Relaxed structures: amorphous Al45Si30Y25 oxide

A learned potential made each cell by melting and quenching, and DFT then relaxed it at 0 K.

A cell of the glass, with its volume free (Al17O61Si11Y9), relaxed in r2SCAN+rVV10:
98
Lattice="10.7699 0 0 0 10.7699 0 0 0 10.7699" pbc="T T T"
O 4.826 0.631 0.108
Al 6.364 8.832 0.158
Si 3.79 10.017 0.189
O 7.262 2.175 0.27
O 7.143 7.199 0.388
O 7.297 10.262 0.446
O 2.723 7.223 0.662
O 9.761 1.387 0.807
Y 0.936 0.526 0.898
Al 6.391 0.879 0.967
O 1.971 2.521 1.014
Al 10.381 5.643 1.059
Al 8.674 2.673 1.199
O 9.225 4.31 1.187
O 1.182 4.964 1.468
Al 2.782 5.717 1.599
O 3.402 9.834 1.747
O 5.3 5.817 1.796
O 0.755 9.171 1.777
Si 6.507 6.893 1.926
Al 2.375 8.385 2.05
O 5.99 8.458 2.064
O 9.958 6.53 2.491
Al 1.75 3.499 2.604
O 6.204 0.908 2.699
O 3.304 4.366 2.658
O 8.284 2.512 2.952
O 7.54 6.407 3.04
O 2.788 6.949 3.061
Al 4.909 4.747 3.222
O 0.182 0.46 3.283
Si 0.377 9.624 3.347
Y 9.096 4.58 3.513
O 0.248 3.539 3.552
O 5.984 3.451 3.556
Si 6.859 2.11 3.658
O 2.355 2.232 3.805
Al 9.011 7.4 3.764
Y 5.802 9.764 3.869
O 9.968 8.833 4.016
O 1.834 9.249 3.983
O 7.557 8.525 4.488
O 4.155 0.258 4.583
O 4.643 5.81 4.564
Si 3.514 6.938 4.553
O 4.168 8.45 4.723
Si 3.272 1.585 4.946
Y 0.227 1.92 4.953
O 7.069 1.463 5.109
O 9.315 6.192 5.093
Al 2.959 9.772 5.223
O 2.401 6.715 5.704
O 2.125 0.695 5.766
O 9.28 3.532 5.777
O 4.03 2.62 5.874
Si 7.311 8.329 6.048
O 6.571 6.947 6.344
Al 9.6 5.146 6.452
O 6.237 9.506 6.455
O 6.22 4.356 6.593
O 2.63 9.245 6.903
Y 7.56 2.453 7.043
O 8.631 8.45 6.977
Al 4.679 3.613 7.117
Al 1.986 7.667 7.057
O 10.607 10.475 7.073
O 1.01 2.601 7.22
Si 6.714 5.692 7.329
O 0.327 5.249 7.471
O 0.241 7.851 7.617
Al 1.746 4.155 7.681
O 3.401 4.591 7.748
O 8.34 5.557 7.68
Si 9.965 9.146 7.651
Y 1.922 0.308 8.015
Si 6.192 10.087 8.001
O 7.324 0.473 8.097
O 4.734 0.004 8.286
O 5.584 2.646 8.296
O 9.091 2.519 8.614
O 2.237 6.842 8.62
Al 0.018 2.545 8.739
O 6.061 6.078 8.751
Al 0.536 6.47 8.814
O 6.672 8.884 9.022
Al 4.733 1.497 9.248
O 9.489 9.188 9.213
Y 8.243 7.213 9.302
O 3.137 2.208 9.427
O 0.399 1.008 9.472
O 1.162 3.812 9.464
Y 4.054 6.489 9.746
Y 8.807 0.541 9.78
O 2.468 10.316 10.114
O 10.227 6.375 10.159
Si 2.453 3.325 10.433
O 4.658 8.743 10.455
O 3.35 4.644 10.747

A cell of the glass, with its volume free (Al16O61Si11Y10), relaxed in r2SCAN+rVV10:
98
Lattice="10.7863 0 0 0 10.7863 0 0 0 10.7863" pbc="T T T"
Y 5.218 4.19 0.292
Al 9.089 10.617 0.353
O 6.778 2.411 0.571
O 0.059 10.527 0.588
Al 9.221 7.258 0.791
O 4.513 10.055 0.855
Si 2.525 2.912 1.038
O 10.485 5.789 0.989
O 2.994 1.343 1.08
O 1.006 3.177 1.358
Al 6.108 7.089 1.629
O 8.448 0.726 1.807
Si 7.928 2.308 1.783
O 8.993 3.533 1.809
O 7.876 6.583 1.85
O 1.906 8.675 1.827
O 3.604 3.732 1.926
Al 10.586 4.276 1.894
O 5.689 5.335 2.04
O 4.122 7.402 2.018
O 9.658 8.507 2.025
Al 0.339 9.438 1.962
O 6.389 8.661 2.446
Al 5.182 9.9 2.478
Si 2.993 8.143 2.901
O 7.235 2.705 3.198
Y 8.152 9.698 3.243
O 5.993 0.318 3.381
Y 7.464 5.107 3.381
O 0.315 4.832 3.458
O 3.762 9.511 3.528
O 0.006 10.254 3.475
Y 3.77 5.161 3.558
O 2.501 7.141 4.046
Al 6.207 1.782 4.268
O 5.189 3.202 4.532
O 5.446 6.068 4.626
Si 10.393 5.204 4.834
O 8.985 4.362 4.888
O 10.131 6.834 4.952
O 2.83 3.94 5.082
Si 0.254 10.388 5.065
Al 3.474 10.375 5.07
O 8.076 9.426 5.303
O 1.83 9.977 5.348
O 3.826 1.25 5.393
O 7.709 6.729 5.44
Si 3.928 2.913 5.549
O 10.298 0.866 5.661
O 6.93 1.442 5.864
Y 1.326 7.612 5.907
Al 8.938 7.949 5.887
O 10.446 9.104 5.938
Si 6.27 6.298 5.98
O 0.517 4.965 6.164
O 4.498 9.676 6.318
Y 8.089 3.265 6.536
O 6.404 4.85 6.743
O 4.4 2.963 7.115
O 5.737 7.412 7.063
Y 8.878 10.699 7.068
O 3.048 7.568 7.199
Si 4.405 8.364 7.313
Y 5.302 0.856 7.401
Al 10.724 5.425 7.718
O 8.662 8.377 7.721
O 9.328 2.119 7.813
O 0.197 7.147 7.752
O 8.995 5.032 7.854
Al 5.548 4.071 8.082
O 6.545 2.565 8.379
O 6.97 10.731 8.575
Al 10.168 8.347 8.746
O 10.604 10.058 8.658
O 4.715 8.951 8.79
O 4.331 4.983 8.94
O 0.938 5.008 9.104
Y 6.931 8.396 9.208
Si 9.733 2.3 9.363
Al 2.688 4.848 9.441
Si 8.359 5.023 9.391
O 6.772 4.757 9.477
O 0.445 1.819 9.633
Al 6.814 1.426 9.735
Al 0.851 0.124 9.81
O 4.913 1.138 9.837
O 2.577 10.463 9.911
O 9.259 3.751 9.957
O 8.591 6.51 9.982
O 8.675 1.208 10.082
O 3.001 3.393 10.339
O 10.767 7.823 10.335
Al 0.749 6.261 10.476
O 2.505 6.252 10.566
Y 3.662 8.117 10.603
O 5.686 7.327 10.725
O 8.326 9.129 10.677
Si 3.767 0.44 10.758

A cell of the glass, with its volume free (Al17O61Si11Y9), relaxed in r2SCAN+rVV10:
98
Lattice="10.6987 0 0 0 10.6987 0 0 0 10.6987" pbc="T T T"
Si 4.947 1.391 0.092
Y 2.054 9.908 0.077
O 6.013 5.349 0.483
Al 7.587 1.875 0.577
Y 7.711 7.079 0.559
O 10.023 6.91 0.724
O 6.225 0.688 0.862
O 3.779 2.098 1.039
Al 0.912 6.246 0.993
O 0.945 4.513 1.101
Al 7.344 9.906 1.302
O 8.582 0.656 1.51
O 0.44 9.933 1.493
O 7.357 3.255 1.558
O 0.478 2.15 1.796
Si 6.444 4.547 1.828
O 3.301 9.104 1.891
Al 10.271 0.64 2.044
O 8.411 8.646 1.954
O 5.958 9.05 2.039
Si 0.499 3.642 2.432
O 1.484 7.067 2.359
O 7.461 5.659 2.482
Si 4.655 9.642 2.657
O 5.269 4.228 2.935
Y 10.246 8.327 2.856
O 9.874 4.174 3.062
O 4.75 0.452 3.241
Y 3.84 2.521 3.245
O 1.845 3.796 3.348
Al 2.731 7.942 3.303
Al 8.606 5.113 3.705
O 10.533 0.351 3.817
O 3.385 6.453 4.056
O 9.226 6.692 4.148
O 4.23 8.916 4.141
O 1.501 8.989 4.069
O 2.51 0.781 4.302
Al 2.288 5.152 4.431
O 6.684 7.552 4.513
Si 1.237 10.525 4.498
O 7.537 4.412 4.94
O 8.951 9.099 4.936
Y 5.481 5.41 4.967
Al 4.168 0.202 5.06
Si 8.251 7.652 5.069
O 3.527 4.102 5.161
O 4.623 1.907 5.369
O 0.837 5.427 5.391
Al 5.473 8.49 5.355
O 9.757 2.681 5.616
O 5.916 10.186 5.629
Y 9.382 0.424 5.928
Al 8.165 3.248 6.11
O 0.846 10.462 6.101
O 7.4 1.633 6.246
Si 4.033 3.053 6.38
O 5.004 7.176 6.447
O 8.098 6.984 6.5
O 3.51 10.02 6.499
O 1.327 7.798 6.7
Si 0.9 6.279 6.793
Si 6.551 0.388 6.892
Y 0.737 3.219 6.966
O 5.204 4.008 6.994
Al 1.935 9.375 7.012
O 2.783 2.542 7.239
O 2.017 5.333 7.516
O 7.774 10.169 7.511
O 8.306 4.125 7.67
O 5.355 0.793 7.845
O 10.211 1.433 7.791
O 10.295 6.05 7.766
Al 8.308 6.111 7.974
Si 5.268 7.311 8.074
Al 4.166 10.225 8.314
O 5.31 8.866 8.376
O 6.551 6.362 8.512
O 2.439 9.516 8.68
O 4.112 6.57 8.91
O 8.865 7.648 9.012
Al 8.228 9.294 9.005
O 0.294 3.624 9.082
Al 2.62 5.742 9.076
Al 9.244 3.732 9.165
Y 5.392 4.477 9.243
Si 10.112 0.991 9.329
O 9.624 10.195 9.504
Al 10.191 6.598 9.588
O 3.274 4.305 9.8
O 8.841 5.327 9.773
O 4.009 0.304 10.004
O 0.881 1.021 10.048
O 8.91 2.118 9.962
O 1.325 6.572 9.974
O 5.899 2.502 10.052
O 7.226 9.137 10.398
Y 1.856 2.903 10.52

A cell of the glass, with its volume free (Al17O63Si12Y9), relaxed in r2SCAN+rVV10:
101
Lattice="10.771 0 0 0 10.771 0 0 0 10.771" pbc="T T T"
O 1.766 7.164 0.049
O 10.354 3.219 0.055
Y 2.073 3.255 0.119
O 10.501 9.248 0.186
O 7.038 1.275 0.474
O 3.988 10.527 0.504
O 7.874 7.299 0.56
O 6.355 3.719 0.695
Al 6.911 8.737 0.8
O 9.901 0.945 0.856
O 3.983 4.199 1.176
Si 10.61 10.328 1.317
Al 9.76 2.514 1.592
O 1.465 5.015 1.627
Y 7.657 5.285 1.578
Si 1.557 6.667 1.592
O 5.401 8.518 1.699
Al 6.795 2.187 1.902
O 7.643 9.786 1.859
O 1.32 10.712 1.921
O 8.312 3.285 2.095
Al 4.652 10.186 2.055
O 2.152 2.628 2.4
O 5.571 5.817 2.374
O 2.886 7.217 2.398
O 0.363 7.371 2.439
O 5.545 0.827 2.641
Si 4.72 4.432 2.65
Al 4.587 7.305 2.728
O 9.947 9.935 2.834
Al 1.285 1.302 3.108
Si 8.378 10.302 3.12
O 8.153 1.147 3.23
O 10.536 2.363 3.194
O 5.701 3.198 3.175
Al 1.918 4.214 3.228
O 3.736 9.609 3.439
Y 1.426 8.943 3.648
O 3.57 4.728 3.694
O 8.092 5.636 3.769
Al 5.289 1.68 4.165
O 0.96 5.292 4.245
Al 9.117 2.21 4.295
O 1.162 0.283 4.503
O 4.697 7.361 4.509
O 7.773 9.637 4.471
O 3.731 1.452 4.837
Y 9.992 6.382 4.945
Al 4.143 8.985 5.026
O 8.106 3.369 5.136
Si 7.505 4.896 5.119
O 2.019 3.31 5.291
O 6.508 1.151 5.36
O 0.15 8.224 5.381
O 5.923 4.95 5.478
Si 6.915 10.361 5.648
O 9.667 1.357 5.732
Al 1.653 4.935 5.846
Al 4.629 6.123 5.787
O 2.638 8.822 5.809
O 5.509 9.57 5.925
Al 0.43 0.6 6.032
Si 2.97 2.221 6.042
O 8.237 5.668 6.361
O 3.07 5.707 6.49
O 0.223 5.385 6.711
Al 1.183 8.579 6.76
O 1.803 1.408 6.883
O 7.7 10.293 7.033
O 4.039 2.705 7.11
Y 7.98 1.899 7.255
O 5.195 6.882 7.318
O 0.589 10.167 7.342
O 6.433 3.192 8.117
Y 6.691 5.34 8.052
Y 6.107 8.897 8.082
O 1.407 7.661 8.224
O 9.734 2.984 8.331
Al 1.728 0.385 8.421
Al 4.946 2.06 8.454
O 3.556 0.486 8.729
O 6.188 0.761 8.725
Y 3.232 6.479 8.726
O 7.523 7.394 8.687
Y 10.594 5.038 8.758
O 8.765 0.981 9.327
O 1.884 4.716 9.343
O 4.281 8.661 9.314
O 0.847 1.5 9.497
Si 10.074 2.026 9.625
O 10.063 7.159 9.566
O 5.061 5.365 9.734
O 1.903 9.768 9.661
Si 3.522 10 9.843
Si 7.272 0.487 9.925
O 4.251 2.798 9.933
O 8.368 5.278 9.859
Si 8.508 6.911 9.854
Al 0.751 8.28 9.86
O 7.065 9.639 10.072
Si 5.012 4.037 10.642

A cell of the glass, with its volume free (Al17O61Si11Y9), relaxed in r2SCAN+rVV10:
98
Lattice="10.6621 0 0 0 10.6621 0 0 0 10.6621" pbc="T T T"
O 4.538 1.648 0.184
Al 10.078 8.065 0.23
Y 6.489 4.836 0.258
O 5.449 9.593 0.319
Al 7.236 9.705 0.34
Al 4.822 7.903 0.646
O 10.093 2.046 0.668
O 2.13 2.247 0.878
O 8.739 4.813 0.897
O 0.963 -0.001 1.14
O 6.238 6.954 1.148
O 3.274 6.154 1.427
Si 0.754 1.588 1.499
Si 3.709 2.062 1.486
Al 2.647 4.512 1.581
O 4.114 3.579 1.926
O 9.919 8.258 1.924
O 6.792 3.69 2.082
O 3.847 8.427 2.113
O 7.466 9.771 2.075
O 3.582 0.989 2.635
Si 3.111 7.088 2.729
Y 8.85 3.406 2.859
O 0.54 2.048 2.98
O 1.771 4.444 3.033
O 1.57 7.337 3.045
Y 7.717 7.512 2.995
Si 0.182 8.159 3.305
O 8.896 1.12 3.372
Si 7.814 10.614 3.44
Y 4.554 10.022 3.477
Y 5.731 4.311 3.819
O 4.06 6.414 3.927
O 0.61 9.593 3.865
O 6.381 0.519 3.999
O 7.505 5.716 4.061
O 5.883 8.231 4.122
O 9.82 7.25 4.154
O 8.351 9.421 4.413
Si 1.318 4.081 4.526
O 10.348 4.164 4.594
Y 0.213 0.778 4.676
O 7.549 3.135 4.675
O 4.968 2.629 4.993
Si 4.724 7.522 5.018
O 3.533 8.711 5.031
O 1.934 2.637 5.154
O 2.057 5.202 5.493
Al 5.892 1.101 5.624
Y 9.155 5.96 5.713
O 4.104 0.533 5.834
Al 3.514 2.315 5.902
Si 7.355 3.395 6.239
Al 8.336 9.486 6.178
O 5.109 6.983 6.439
Al 3.133 9.766 6.424
O 6.69 10.158 6.426
O 9.577 0.037 6.536
O 6.219 4.487 6.566
O 1.582 10.491 6.653
O 6.835 1.979 6.913
O 8.763 3.94 6.85
Si 1.669 5.891 6.917
O 0.166 6.423 6.902
O 8.463 7.971 7.082
O 3.851 2.968 7.549
Al 0.25 0.406 7.595
O 2.67 7.016 7.558
O 0.531 2.152 7.715
O 4.119 9.144 7.695
Al 5.774 9.602 7.783
Al 9.782 3.158 7.998
Al 5.215 4.114 7.99
O 1.762 4.791 8.101
Al 4.47 7.247 8.159
O 5.639 0.428 8.73
O 8.721 1.932 8.663
Al 7.883 7.578 8.708
O 6.245 8.153 8.657
Al 6.92 1.702 8.812
O 4.797 5.55 8.872
Y 2.175 3.016 9.084
O 6.27 3.295 9.223
O 8.123 5.933 9.325
O 0.049 0.112 9.381
O 10.145 4.107 9.364
O 2.722 0.016 9.726
Y 2.092 6.454 9.752
O 3.861 7.704 9.889
Al 4.479 0.118 10.034
Al 9.322 1.14 10.084
Si 9.404 5.266 10.161
O 8.495 8.586 10.187
O 7.691 0.587 10.345
O 1.013 8.578 10.285
Si 1.335 10.144 10.311
O 10.48 6.454 10.393
O 2.124 4.497 10.61

A cell of the glass, with its volume free (Al16O61Si11Y10), relaxed in r2SCAN+rVV10:
98
Lattice="10.6573 0 0 0 10.6573 0 0 0 10.6573" pbc="T T T"
O 1.267 3.935 0.041
Al 5.167 3.813 0.14
O 4.463 2.204 0.284
O 7.139 2.272 0.441
O 3.807 4.821 0.396
O 8.189 6.641 0.537
O 1.746 0.708 0.732
Al 5.821 1.112 0.656
O 10.278 8.127 0.667
Si 2.33 4.821 0.908
O 1.795 6.344 0.992
O 6.268 4.588 1.33
O 5.544 7.524 1.281
O 3.2 9.135 1.334
Y 0.281 2.421 1.391
Al 6.768 6.305 1.452
O 9.398 4.011 1.606
Y 10.398 5.951 1.734
Al 7.97 2.985 1.865
Si 2.407 10.462 1.91
O 5.836 0.739 2.346
O 8.932 1.527 2.35
O 1.947 4.143 2.42
O 3.284 0.798 2.827
O 1.225 9.842 2.881
O 4.569 3.085 2.981
Y 4.267 7.78 3.128
Al 5.861 4.475 3.198
O 7.086 6.017 3.168
Si 4.723 1.444 3.26
O 7.229 3.322 3.434
O 4.356 5.563 3.385
O 1.996 7.285 3.557
Al 3.2 4.043 3.697
O 10.011 6.182 3.828
Si 9.225 1.107 3.886
Si 1.691 8.804 4.047
O 0.059 1.778 4.059
O 9.205 10.195 4.136
Al 8.349 6.158 4.347
O 3.104 9.241 4.697
O 4.999 1.258 4.827
O 2.696 2.698 4.881
O 8.248 1.655 5.146
O 5.686 4.361 5.109
O 8.182 7.733 5.145
Al 7.236 3.298 5.247
O 5.345 7.375 5.19
O 0.54 8.582 5.223
Al 9.448 8.925 5.23
O 2.91 5.061 5.257
Al 4.646 5.769 5.349
Al 1.1 2.026 5.411
Y 0.947 6.241 5.411
O 8.283 4.812 5.555
Al 3.72 1.422 5.989
O 6.815 9.842 6.089
O 2.017 0.722 6.19
Al 6.657 7.935 6.291
O 0.796 3.483 6.401
Al 2.52 3.839 6.536
Al 8.194 0.546 6.63
O 2.682 7.197 6.731
O 6.738 2.959 6.911
O 10.064 6.12 6.931
O 9.312 9.702 6.86
Y 2.507 9.357 7.014
Si 8.542 5.549 7.068
O 4.406 0.237 7.245
O 3.862 2.845 7.177
O 4.616 5.522 7.22
O 7.312 6.566 7.253
Si 5.896 10.227 7.43
O 9.422 1.591 7.541
Al 5.338 3.858 7.47
O 2.236 4.96 7.95
Si 3.264 6.234 7.899
O 5.674 8.676 7.911
O 7.038 0.574 8.049
O 0.69 8.533 8.2
O 8.675 4.45 8.251
Si 9.904 9.208 8.323
O 1.301 1.777 8.661
Y 0.202 4.347 8.714
Si 10.424 1.354 8.825
Y 7.688 2.632 8.942
O 8.789 8.27 9.052
O 5.779 3.853 9.163
O 2.944 9.61 9.223
O 3.403 6.99 9.292
O 10.125 10.489 9.299
Y 3.222 1.072 9.528
O 10.353 6.162 9.834
O 9.825 2.393 9.942
Y 4.862 8.559 10.082
O 5.39 10.589 10.136
Si 9.314 7.335 10.27
Y 1.62 8.126 10.324
